Relaxed structures from a DFT study of the etch step CHF3(g) → CHF2 (on 2 Co) + F (on 3 Co) (CHF3 breaking its C-F bond) on bare Co(0001)

They can include metastable forms and reference structures, such as a clean host or a free molecule. Learned potentials proposed many of the starting structures, and made any amorphous part.

A slab (CCo64F3H, net moment 114.6 μB), relaxed in r2SCAN+rVV10 with the first 32 atoms held:
69
Lattice="9.8533 0 0 -4.9267 8.5332 0 0 0 22.5" pbc="T T F"
Co 0 1.422 6
Co 2.463 1.422 6
Co 4.927 1.422 6
Co 7.39 1.422 6
Co -1.232 3.555 6
Co 1.232 3.555 6
Co 3.695 3.555 6
Co 6.158 3.555 6
Co -2.463 5.689 6
Co 0 5.689 6
Co 2.463 5.689 6
Co 4.927 5.689 6
Co -3.695 7.822 6
Co -1.232 7.822 6
Co 1.232 7.822 6
Co 3.695 7.822 6
Co 1.232 0.711 8.001
Co 3.695 0.711 8.001
Co 6.158 0.711 8.001
Co 8.622 0.711 8.001
Co 0 2.844 8.001
Co 2.463 2.844 8.001
Co 4.927 2.844 8.001
Co 7.39 2.844 8.001
Co -1.232 4.978 8.001
Co 1.232 4.978 8.001
Co 3.695 4.978 8.001
Co 6.158 4.978 8.001
Co -2.463 7.111 8.001
Co 0 7.111 8.001
Co 2.463 7.111 8.001
Co 4.927 7.111 8.001
Co -0.003 1.424 10.066
Co 2.457 1.423 10.066
Co 4.922 1.425 10.063
Co 7.385 1.425 10.062
Co -1.237 3.558 10.063
Co 1.227 3.559 10.062
Co 3.691 3.557 10.063
Co 6.153 3.557 10.064
Co -2.468 5.689 10.059
Co -0.005 5.691 10.064
Co 2.458 5.691 10.062
Co 4.922 5.693 10.065
Co -3.702 7.826 10.066
Co -1.235 7.825 10.059
Co 1.227 7.825 10.063
Co 3.691 7.824 10.065
Co 1.23 0.713 11.998
Co 3.694 0.712 11.986
Co 6.153 0.713 11.988
Co 8.613 0.715 11.984
Co -0.006 2.85 11.986
Co 2.461 2.848 11.987
Co 4.923 2.846 11.991
Co 7.386 2.847 11.989
Co -1.237 4.981 11.989
Co 1.227 4.98 11.989
Co 3.69 4.977 11.986
Co 6.157 4.977 11.987
Co -2.462 7.11 11.975
Co -0.006 7.113 11.99
Co 2.456 7.112 11.986
Co 4.923 7.109 11.996
F 1.156 0.626 15.018
H -2.815 7.395 14.987
F 5.038 7.254 15.06
C -3.688 7.882 15.43
F -3.622 7.876 16.761

A slab (CCo64F3H, net moment 114.6 μB), relaxed in r2SCAN+rVV10 with the first 32 atoms held:
69
Lattice="9.8533 0 0 -4.9267 8.5332 0 0 0 22.5" pbc="T T F"
Co 0 1.422 6
Co 2.463 1.422 6
Co 4.927 1.422 6
Co 7.39 1.422 6
Co -1.232 3.555 6
Co 1.232 3.555 6
Co 3.695 3.555 6
Co 6.158 3.555 6
Co -2.463 5.689 6
Co 0 5.689 6
Co 2.463 5.689 6
Co 4.927 5.689 6
Co -3.695 7.822 6
Co -1.232 7.822 6
Co 1.232 7.822 6
Co 3.695 7.822 6
Co 1.232 0.711 8.001
Co 3.695 0.711 8.001
Co 6.158 0.711 8.001
Co 8.622 0.711 8.001
Co 0 2.844 8.001
Co 2.463 2.844 8.001
Co 4.927 2.844 8.001
Co 7.39 2.844 8.001
Co -1.232 4.978 8.001
Co 1.232 4.978 8.001
Co 3.695 4.978 8.001
Co 6.158 4.978 8.001
Co -2.463 7.111 8.001
Co 0 7.111 8.001
Co 2.463 7.111 8.001
Co 4.927 7.111 8.001
Co -0.005 1.425 10.068
Co 2.458 1.424 10.063
Co 4.921 1.425 10.062
Co 7.385 1.424 10.063
Co -1.236 3.558 10.063
Co 1.226 3.558 10.063
Co 3.69 3.559 10.062
Co 6.153 3.558 10.062
Co -2.469 5.692 10.062
Co -0.005 5.692 10.062
Co 2.458 5.692 10.062
Co 4.921 5.691 10.063
Co -3.7 7.826 10.063
Co -1.236 7.825 10.062
Co 1.226 7.824 10.063
Co 3.689 7.826 10.064
Co 1.231 0.711 11.99
Co 3.693 0.714 11.987
Co 6.152 0.713 11.987
Co 8.614 0.711 11.991
Co 2.464 2.848 11.985
Co 4.922 2.847 11.989
Co 7.382 2.849 11.984
Co -0.004 2.851 11.991
Co -1.237 4.982 11.986
Co 1.229 4.982 11.987
Co 3.691 4.979 11.991
Co 6.153 4.98 11.989
Co -2.467 7.111 11.987
Co -0.004 7.113 11.989
Co 2.458 7.111 11.987
Co 4.922 7.109 11.985
F 8.75 0.83 15.136
F 0 2.702 15.148
F 1.069 0.81 15.165
C -0.018 1.448 15.619
H -0.032 1.45 16.71
